Relaxed surfaces of Pt6SnGa5 (P-62m)

Miller indices refer to the conventional cell with roughly a = 6.6 Å, c = 5.5 Å. A slab's termination, or an adsorbate's site, needn't be the most stable one. Unless it was free, the lattice is the bulk crystal's, which may come from another functional.

A (11-20) slab (15 Ga, 18 Pt and 3 Sn atoms), relaxed in RPBE with the first 19 atoms held:
36
Lattice="5.5491 0 0 0 11.7385 0 0 0 23.3553" pbc="T T F"
Ga 2.775 0 6.372
Ga 2.775 3.985 6.382
Ga 2.775 7.754 6.382
Pt 1.383 2.016 7.056
Pt 4.166 2.016 7.056
Pt 1.383 9.723 7.056
Pt 4.166 9.723 7.056
Pt 1.356 5.869 7.209
Pt 4.193 5.869 7.209
Sn 0 0 8.191
Ga 0 3.891 8.176
Ga 0 7.848 8.176
Ga 2.775 1.889 9.279
Ga 2.775 9.85 9.279
Ga 2.775 5.869 9.396
Pt 1.404 3.825 10.397
Pt 4.145 3.825 10.397
Pt 1.404 7.913 10.397
Pt 4.145 7.913 10.397
Pt 1.408 0 10.527
Pt 4.141 0 10.527
Sn 0 5.869 11.532
Ga 0 1.948 11.589
Ga 0 9.79 11.589
Ga 2.775 3.944 12.683
Ga 2.775 7.794 12.683
Ga 2.775 0 12.775
Pt 1.417 1.98 13.753
Pt 4.132 1.98 13.753
Pt 1.417 9.759 13.753
Pt 4.132 9.759 13.753
Pt 1.429 5.869 13.854
Pt 4.12 5.869 13.854
Ga 0 3.91 14.552
Ga 0 7.828 14.552
Sn 0 0 14.983

A (11-20) slab (15 Ga, 18 Pt and 3 Sn atoms), relaxed in RPBE with the first 21 atoms held:
36
Lattice="5.5491 0 0 0 11.7385 0 0 0 23.3553" pbc="T T F"
Sn 0 0 5.883
Ga 0 3.904 6.287
Ga 0 7.834 6.287
Pt 1.431 5.869 6.971
Pt 4.118 5.869 6.971
Pt 1.416 1.984 7.108
Pt 4.133 1.984 7.108
Pt 1.416 9.755 7.108
Pt 4.133 9.755 7.108
Ga 2.775 0 8.068
Ga 2.775 3.95 8.168
Ga 2.775 7.789 8.168
Ga 0 1.956 9.279
Sn 0 5.869 9.279
Ga 0 9.782 9.279
Pt 1.404 0 10.307
Pt 4.145 0 10.307
Pt 1.404 3.825 10.459
Pt 4.145 3.825 10.459
Pt 1.404 7.913 10.459
Pt 4.145 7.913 10.459
Ga 2.775 5.869 11.469
Ga 2.775 1.889 11.561
Ga 2.775 9.85 11.561
Sn 0 0 12.664
Ga 0 3.894 12.679
Ga 0 7.844 12.679
Pt 1.356 5.869 13.654
Pt 4.193 5.869 13.654
Pt 1.384 2.017 13.791
Pt 4.165 2.017 13.791
Pt 1.384 9.721 13.791
Pt 4.165 9.721 13.791
Ga 2.775 0 14.473
Ga 2.775 3.982 14.474
Ga 2.775 7.756 14.474

A (11-20) slab with H added as an adsorbate (30 Ga, 1 H, 36 Pt and 6 Sn atoms), relaxed in RPBE with the first 38 atoms held:
73
Lattice="11.0982 0 0 0 11.7385 0 0 0 23.3553" pbc="T T F"
Ga 2.775 0 6.372
Ga 8.324 0 6.372
Ga 2.775 3.985 6.382
Ga 8.324 3.985 6.382
Ga 2.775 7.754 6.382
Ga 8.324 7.754 6.382
Pt 1.383 2.016 7.056
Pt 4.166 2.016 7.056
Pt 6.932 2.016 7.056
Pt 9.715 2.016 7.056
Pt 1.383 9.723 7.056
Pt 4.166 9.723 7.056
Pt 6.932 9.723 7.056
Pt 9.715 9.723 7.056
Pt 1.356 5.869 7.209
Pt 4.193 5.869 7.209
Pt 6.906 5.869 7.209
Pt 9.742 5.869 7.209
Sn 0 0 8.191
Sn 5.549 0 8.191
Ga 0 3.891 8.176
Ga 5.549 3.891 8.176
Ga 0 7.848 8.176
Ga 5.549 7.848 8.176
Ga 2.775 1.889 9.279
Ga 8.324 1.889 9.279
Ga 2.775 9.85 9.279
Ga 8.324 9.85 9.279
Ga 2.775 5.869 9.396
Ga 8.324 5.869 9.396
Pt 1.404 3.825 10.397
Pt 4.145 3.825 10.397
Pt 6.953 3.825 10.397
Pt 9.694 3.825 10.397
Pt 1.404 7.913 10.397
Pt 4.145 7.913 10.397
Pt 6.953 7.913 10.397
Pt 9.694 7.913 10.397
Pt 1.41 0 10.523
Pt 4.139 0 10.523
Pt 6.958 0 10.518
Pt 9.689 0 10.518
Sn 0.022 5.869 11.55
Sn 5.527 5.869 11.55
Ga 5.553 1.943 11.584
Ga 11.094 1.943 11.584
Ga 5.553 9.795 11.584
Ga 11.094 9.795 11.584
Ga 2.775 3.934 12.69
Ga 8.324 3.935 12.687
Ga 2.775 7.805 12.69
Ga 8.324 7.804 12.687
Ga 2.775 0 12.768
Ga 8.324 0 12.758
Pt 1.413 1.962 13.743
Pt 4.136 1.962 13.743
Pt 6.964 1.96 13.748
Pt 9.683 1.96 13.748
Pt 1.413 9.777 13.743
Pt 4.136 9.777 13.743
Pt 6.964 9.779 13.748
Pt 9.683 9.779 13.748
Pt 6.975 5.869 13.844
Pt 9.672 5.869 13.844
Pt 1.404 5.869 13.991
Pt 4.145 5.869 13.991
Ga 5.567 3.882 14.582
Ga 11.081 3.882 14.582
Ga 5.567 7.856 14.582
Ga 11.081 7.856 14.582
Sn 0.003 0 15.043
Sn 5.546 0 15.043
H 2.775 5.869 15.112

A (11-20) slab with H added as an adsorbate (30 Ga, 1 H, 36 Pt and 6 Sn atoms), relaxed in RPBE with the first 42 atoms held:
73
Lattice="11.0982 0 0 0 11.7385 0 0 0 23.3553" pbc="T T F"
Sn 0 0 5.883
Sn 5.549 0 5.883
Ga 0 3.904 6.287
Ga 5.549 3.904 6.287
Ga 0 7.834 6.287
Ga 5.549 7.834 6.287
Pt 1.431 5.869 6.971
Pt 4.118 5.869 6.971
Pt 6.98 5.869 6.971
Pt 9.667 5.869 6.971
Pt 1.416 1.984 7.108
Pt 4.133 1.984 7.108
Pt 6.965 1.984 7.108
Pt 9.682 1.984 7.108
Pt 1.416 9.755 7.108
Pt 4.133 9.755 7.108
Pt 6.965 9.755 7.108
Pt 9.682 9.755 7.108
Ga 2.775 0 8.068
Ga 8.324 0 8.068
Ga 2.775 3.95 8.168
Ga 8.324 3.95 8.168
Ga 2.775 7.789 8.168
Ga 8.324 7.789 8.168
Ga 0 1.956 9.279
Ga 5.549 1.956 9.279
Sn 0 5.869 9.279
Sn 5.549 5.869 9.279
Ga 0 9.782 9.279
Ga 5.549 9.782 9.279
Pt 1.404 0 10.307
Pt 4.145 0 10.307
Pt 6.953 0 10.307
Pt 9.694 0 10.307
Pt 1.404 3.825 10.459
Pt 4.145 3.825 10.459
Pt 6.953 3.825 10.459
Pt 9.694 3.825 10.459
Pt 1.404 7.913 10.459
Pt 4.145 7.913 10.459
Pt 6.953 7.913 10.459
Pt 9.694 7.913 10.459
Ga 2.778 5.871 11.47
Ga 8.32 5.871 11.47
Ga 2.757 1.89 11.569
Ga 8.342 1.89 11.569
Ga 2.775 9.853 11.567
Ga 8.323 9.853 11.567
Sn 0 0.045 12.667
Sn 5.549 0.014 12.657
Ga 0 3.904 12.672
Ga 5.549 3.919 12.674
Ga 0 7.863 12.682
Ga 5.549 7.864 12.674
Pt 1.357 5.881 13.649
Pt 9.741 5.881 13.649
Pt 4.193 5.893 13.656
Pt 6.905 5.893 13.656
Pt 4.149 2.037 13.759
Pt 6.949 2.037 13.759
Pt 1.381 9.746 13.792
Pt 4.166 9.737 13.799
Pt 6.932 9.737 13.799
Pt 9.717 9.746 13.792
Pt 1.388 2.047 13.968
Pt 9.71 2.047 13.968
Ga 2.788 0.005 14.524
Ga 8.31 0.005 14.524
Ga 2.799 4.02 14.532
Ga 8.3 4.02 14.532
Ga 2.764 7.777 14.478
Ga 8.334 7.777 14.478
H 0 2.127 15.066

A (11-20) slab with H added as an adsorbate (30 Ga, 1 H, 36 Pt and 6 Sn atoms), relaxed in RPBE with the first 42 atoms held:
73
Lattice="11.0982 0 0 0 11.7385 0 0 0 23.3553" pbc="T T F"
Sn 0 0 5.883
Sn 5.549 0 5.883
Ga 0 3.904 6.287
Ga 5.549 3.904 6.287
Ga 0 7.834 6.287
Ga 5.549 7.834 6.287
Pt 1.431 5.869 6.971
Pt 4.118 5.869 6.971
Pt 6.98 5.869 6.971
Pt 9.667 5.869 6.971
Pt 1.416 1.984 7.108
Pt 4.133 1.984 7.108
Pt 6.965 1.984 7.108
Pt 9.682 1.984 7.108
Pt 1.416 9.755 7.108
Pt 4.133 9.755 7.108
Pt 6.965 9.755 7.108
Pt 9.682 9.755 7.108
Ga 2.775 0 8.068
Ga 8.324 0 8.068
Ga 2.775 3.95 8.168
Ga 8.324 3.95 8.168
Ga 2.775 7.789 8.168
Ga 8.324 7.789 8.168
Ga 0 1.956 9.279
Ga 5.549 1.956 9.279
Sn 0 5.869 9.279
Sn 5.549 5.869 9.279
Ga 0 9.782 9.279
Ga 5.549 9.782 9.279
Pt 1.404 0 10.307
Pt 4.145 0 10.307
Pt 6.953 0 10.307
Pt 9.694 0 10.307
Pt 1.404 3.825 10.459
Pt 4.145 3.825 10.459
Pt 6.953 3.825 10.459
Pt 9.694 3.825 10.459
Pt 1.404 7.913 10.459
Pt 4.145 7.913 10.459
Pt 6.953 7.913 10.459
Pt 9.694 7.913 10.459
Ga 2.775 1.886 11.545
Ga 8.323 1.885 11.546
Ga 2.774 5.887 11.473
Ga 8.324 5.865 11.484
Ga 2.775 9.832 11.559
Ga 8.324 9.851 11.574
Ga 5.602 7.853 12.639
Ga 11.045 7.853 12.639
Ga 0.052 3.943 12.714
Ga 5.497 3.944 12.714
Sn 0.033 11.696 12.681
Sn 5.516 11.695 12.681
Pt 6.922 2.016 13.747
Pt 9.725 2.016 13.747
Pt 6.899 5.88 13.672
Pt 9.748 5.879 13.672
Pt 1.383 6.025 13.659
Pt 4.166 6.026 13.66
Pt 1.398 2.006 13.771
Pt 4.151 2.005 13.771
Pt 1.41 9.587 13.776
Pt 4.139 9.586 13.777
Pt 6.933 9.721 13.813
Pt 9.715 9.721 13.813
Ga 2.775 4.042 14.353
Ga 8.323 3.97 14.433
Ga 2.775 11.668 14.423
Ga 8.323 0.018 14.455
Ga 8.324 7.757 14.517
Ga 2.774 7.745 15.031
H 2.766 7.65 16.612

A (11-20) slab with S added as an adsorbate (30 Ga, 36 Pt, 1 S and 6 Sn atoms), relaxed in RPBE with the first 42 atoms held:
73
Lattice="11.0982 0 0 0 11.7385 0 0 0 23.3553" pbc="T T F"
Sn 0 0 5.883
Sn 5.549 0 5.883
Ga 0 3.904 6.287
Ga 5.549 3.904 6.287
Ga 0 7.834 6.287
Ga 5.549 7.834 6.287
Pt 1.431 5.869 6.971
Pt 4.118 5.869 6.971
Pt 6.98 5.869 6.971
Pt 9.667 5.869 6.971
Pt 1.416 1.984 7.108
Pt 4.133 1.984 7.108
Pt 6.965 1.984 7.108
Pt 9.682 1.984 7.108
Pt 1.416 9.755 7.108
Pt 4.133 9.755 7.108
Pt 6.965 9.755 7.108
Pt 9.682 9.755 7.108
Ga 2.775 0 8.068
Ga 8.324 0 8.068
Ga 2.775 3.95 8.168
Ga 8.324 3.95 8.168
Ga 2.775 7.789 8.168
Ga 8.324 7.789 8.168
Ga 0 1.956 9.279
Ga 5.549 1.956 9.279
Sn 0 5.869 9.279
Sn 5.549 5.869 9.279
Ga 0 9.782 9.279
Ga 5.549 9.782 9.279
Pt 1.404 0 10.307
Pt 4.145 0 10.307
Pt 6.953 0 10.307
Pt 9.694 0 10.307
Pt 1.404 3.825 10.459
Pt 4.145 3.825 10.459
Pt 6.953 3.825 10.459
Pt 9.694 3.825 10.459
Pt 1.404 7.913 10.459
Pt 4.145 7.913 10.459
Pt 6.953 7.913 10.459
Pt 9.694 7.913 10.459
Ga 2.78 5.869 11.318
Ga 8.319 5.869 11.459
Ga 2.774 1.909 11.609
Ga 8.324 1.876 11.573
Ga 2.774 9.829 11.609
Ga 8.324 9.862 11.573
Sn 0.098 0 12.723
Sn 5.449 0 12.725
Ga 5.56 3.869 12.675
Ga 11.087 3.862 12.677
Ga 5.56 7.87 12.675
Ga 11.087 7.876 12.677
Pt 1.368 5.869 13.385
Pt 4.178 5.869 13.397
Pt 6.901 5.869 13.625
Pt 9.745 5.869 13.614
Pt 6.925 2 13.794
Pt 9.72 1.996 13.797
Pt 6.925 9.739 13.794
Pt 9.72 9.742 13.797
Pt 1.424 2.119 13.859
Pt 4.123 2.126 13.858
Pt 1.424 9.619 13.859
Pt 4.123 9.613 13.858
Ga 8.326 3.979 14.446
Ga 8.326 7.759 14.446
Ga 2.778 0 14.499
Ga 8.318 0 14.488
Ga 2.778 4.23 14.851
Ga 2.778 7.508 14.851
S 2.779 5.869 16.532

A (11-20) slab with S added as an adsorbate (30 Ga, 36 Pt, 1 S and 6 Sn atoms), relaxed in RPBE with the first 42 atoms held:
73
Lattice="11.0982 0 0 0 11.7385 0 0 0 23.3553" pbc="T T F"
Sn 0 0 5.883
Sn 5.549 0 5.883
Ga 0 3.904 6.287
Ga 5.549 3.904 6.287
Ga 0 7.834 6.287
Ga 5.549 7.834 6.287
Pt 1.431 5.869 6.971
Pt 4.118 5.869 6.971
Pt 6.98 5.869 6.971
Pt 9.667 5.869 6.971
Pt 1.416 1.984 7.108
Pt 4.133 1.984 7.108
Pt 6.965 1.984 7.108
Pt 9.682 1.984 7.108
Pt 1.416 9.755 7.108
Pt 4.133 9.755 7.108
Pt 6.965 9.755 7.108
Pt 9.682 9.755 7.108
Ga 2.775 0 8.068
Ga 8.324 0 8.068
Ga 2.775 3.95 8.168
Ga 8.324 3.95 8.168
Ga 2.775 7.789 8.168
Ga 8.324 7.789 8.168
Ga 0 1.956 9.279
Ga 5.549 1.956 9.279
Sn 0 5.869 9.279
Sn 5.549 5.869 9.279
Ga 0 9.782 9.279
Ga 5.549 9.782 9.279
Pt 1.404 0 10.307
Pt 4.145 0 10.307
Pt 6.953 0 10.307
Pt 9.694 0 10.307
Pt 1.404 3.825 10.459
Pt 4.145 3.825 10.459
Pt 6.953 3.825 10.459
Pt 9.694 3.825 10.459
Pt 1.404 7.913 10.459
Pt 4.145 7.913 10.459
Pt 6.953 7.913 10.459
Pt 9.694 7.913 10.459
Ga 8.33 1.884 11.538
Ga 8.336 5.863 11.492
Ga 2.776 1.887 11.551
Ga 2.715 5.883 11.602
Ga 8.325 9.856 11.574
Ga 2.742 9.827 11.662
Ga 11.056 7.864 12.62
Ga 5.504 3.938 12.68
Ga 0.12 4.052 12.72
Ga 5.578 7.862 12.659
Sn 0.08 11.645 12.683
Sn 5.521 11.736 12.657
Pt 6.936 2.036 13.738
Pt 9.763 2.033 13.701
Pt 4.216 5.938 13.718
Pt 6.916 5.868 13.668
Pt 9.735 5.921 13.685
Pt 1.391 2.015 13.762
Pt 4.155 2.026 13.778
Pt 1.37 6.069 13.843
Pt 4.179 9.702 13.834
Pt 9.694 9.722 13.809
Pt 6.936 9.76 13.805
Pt 1.375 9.596 13.938
Ga 8.356 0.054 14.438
Ga 2.74 4.038 14.392
Ga 8.365 3.969 14.422
Ga 8.279 7.775 14.535
Ga 2.757 11.709 14.459
Ga 3.232 7.78 15.107
S 1.079 7.824 15.741

A (11-20) slab with S added as an adsorbate (30 Ga, 36 Pt, 1 S and 6 Sn atoms), relaxed in RPBE with the first 38 atoms held:
73
Lattice="11.0982 0 0 0 11.7385 0 0 0 23.3553" pbc="T T F"
Ga 2.775 0 6.372
Ga 8.324 0 6.372
Ga 2.775 3.985 6.382
Ga 8.324 3.985 6.382
Ga 2.775 7.754 6.382
Ga 8.324 7.754 6.382
Pt 1.383 2.016 7.056
Pt 4.166 2.016 7.056
Pt 6.932 2.016 7.056
Pt 9.715 2.016 7.056
Pt 1.383 9.723 7.056
Pt 4.166 9.723 7.056
Pt 6.932 9.723 7.056
Pt 9.715 9.723 7.056
Pt 1.356 5.869 7.209
Pt 4.193 5.869 7.209
Pt 6.906 5.869 7.209
Pt 9.742 5.869 7.209
Sn 0 0 8.191
Sn 5.549 0 8.191
Ga 0 3.891 8.176
Ga 5.549 3.891 8.176
Ga 0 7.848 8.176
Ga 5.549 7.848 8.176
Ga 2.775 1.889 9.279
Ga 8.324 1.889 9.279
Ga 2.775 9.85 9.279
Ga 8.324 9.85 9.279
Ga 2.775 5.869 9.396
Ga 8.324 5.869 9.396
Pt 1.404 3.825 10.397
Pt 4.145 3.825 10.397
Pt 6.953 3.825 10.397
Pt 9.694 3.825 10.397
Pt 1.404 7.913 10.397
Pt 4.145 7.913 10.397
Pt 6.953 7.913 10.397
Pt 9.694 7.913 10.397
Pt 1.408 0 10.521
Pt 4.143 0 10.527
Pt 6.955 0 10.527
Pt 9.69 0 10.521
Sn 0 5.869 11.549
Sn 5.549 5.869 11.538
Ga 0 1.943 11.6
Ga 5.549 1.947 11.587
Ga 0 9.795 11.6
Ga 5.549 9.792 11.587
Ga 2.746 3.916 12.702
Ga 8.353 3.916 12.702
Ga 2.746 7.823 12.702
Ga 8.353 7.823 12.702
Ga 2.764 0 12.765
Ga 8.334 0 12.765
Pt 4.138 1.961 13.741
Pt 6.96 1.961 13.741
Pt 4.138 9.778 13.741
Pt 6.96 9.778 13.741
Pt 1.405 1.948 13.754
Pt 9.693 1.948 13.754
Pt 4.111 5.869 13.839
Pt 6.987 5.869 13.839
Pt 1.405 9.79 13.754
Pt 9.693 9.79 13.754
Pt 1.427 5.869 13.87
Pt 9.671 5.869 13.87
Ga 5.549 3.908 14.532
Ga 5.549 7.83 14.532
Ga 0 3.89 14.56
Ga 0 7.849 14.56
Sn 5.549 0 15.023
Sn 0 0 15.179
S 0 0 17.462

A (11-20) slab (30 Ga, 36 Pt and 6 Sn atoms), relaxed in RPBE with the first 42 atoms held:
72
Lattice="11.0982 0 0 0 11.7385 0 0 0 23.3553" pbc="T T F"
Sn 0 0 5.883
Sn 5.549 0 5.883
Ga 0 3.904 6.287
Ga 5.549 3.904 6.287
Ga 0 7.834 6.287
Ga 5.549 7.834 6.287
Pt 1.431 5.869 6.971
Pt 4.118 5.869 6.971
Pt 6.98 5.869 6.971
Pt 9.667 5.869 6.971
Pt 1.416 1.984 7.108
Pt 4.133 1.984 7.108
Pt 6.965 1.984 7.108
Pt 9.682 1.984 7.108
Pt 1.416 9.755 7.108
Pt 4.133 9.755 7.108
Pt 6.965 9.755 7.108
Pt 9.682 9.755 7.108
Ga 2.775 0 8.068
Ga 8.324 0 8.068
Ga 2.775 3.95 8.168
Ga 8.324 3.95 8.168
Ga 2.775 7.789 8.168
Ga 8.324 7.789 8.168
Ga 0 1.956 9.279
Ga 5.549 1.956 9.279
Sn 0 5.869 9.279
Sn 5.549 5.869 9.279
Ga 0 9.782 9.279
Ga 5.549 9.782 9.279
Pt 1.404 0 10.307
Pt 4.145 0 10.307
Pt 6.953 0 10.307
Pt 9.694 0 10.307
Pt 1.404 3.825 10.459
Pt 4.145 3.825 10.459
Pt 6.953 3.825 10.459
Pt 9.694 3.825 10.459
Pt 1.404 7.913 10.459
Pt 4.145 7.913 10.459
Pt 6.953 7.913 10.459
Pt 9.694 7.913 10.459
Ga 2.775 5.869 11.474
Ga 8.324 5.869 11.473
Ga 2.775 1.889 11.565
Ga 8.324 1.889 11.565
Ga 2.775 9.85 11.565
Ga 8.324 9.85 11.565
Sn 0 0 12.662
Sn 5.549 0 12.662
Ga 0 3.894 12.676
Ga 5.549 3.894 12.676
Ga 0 7.844 12.676
Ga 5.549 7.844 12.676
Pt 1.356 5.869 13.659
Pt 4.193 5.869 13.659
Pt 6.905 5.869 13.657
Pt 9.743 5.869 13.658
Pt 1.384 2.018 13.795
Pt 4.165 2.018 13.796
Pt 6.933 2.018 13.796
Pt 9.714 2.018 13.796
Pt 1.384 9.72 13.795
Pt 4.165 9.72 13.796
Pt 6.933 9.72 13.796
Pt 9.714 9.72 13.796
Ga 2.774 0 14.481
Ga 8.324 0 14.483
Ga 2.775 3.983 14.487
Ga 8.324 3.983 14.485
Ga 2.775 7.755 14.487
Ga 8.324 7.755 14.485
